Relaxed crystal structures

Th4Ir3 (I-43d), relaxed in r2SCAN:
{"group": "I-43d", "cell": {"a": 8.907}, "sites": [["Th", "16c", 0.0553, 0.0553, 0.0553], ["Ir", "12a", 0.375, 0, 0.25]]}

Th4Ru3 (I-43d), relaxed in r2SCAN:
{"group": "I-43d", "cell": {"a": 8.817}, "sites": [["Th", "16c", 0.0524, 0.0524, 0.0524], ["Ru", "12a", 0.375, 0, 0.25]]}

Sc4P3 (I-43d), relaxed in r2SCAN:
{"group": "I-43d", "cell": {"a": 7.929}, "sites": [["Sc", "16c", 0.0676, 0.0676, 0.0676], ["P", "12a", 0.375, 0, 0.25]]}

Ce4Ir3 (I-43d), relaxed in r2SCAN:
{"group": "I-43d", "cell": {"a": 8.754}, "sites": [["Ce", "16c", 0.0564, 0.0564, 0.0564], ["Ir", "12a", 0.375, 0, 0.25]]}

Sc4P3 (I4/mmm), relaxed in r2SCAN:
{"group": "I4/mmm", "cell": {"a": 5.25, "c": 10.463}, "sites": [["Sc", "4c", 0, 0.5, 0], ["Sc", "4e", 0, 0, 0.2552], ["P", "2b", 0, 0, 0.5], ["P", "4d", 0, 0.5, 0.25]]}
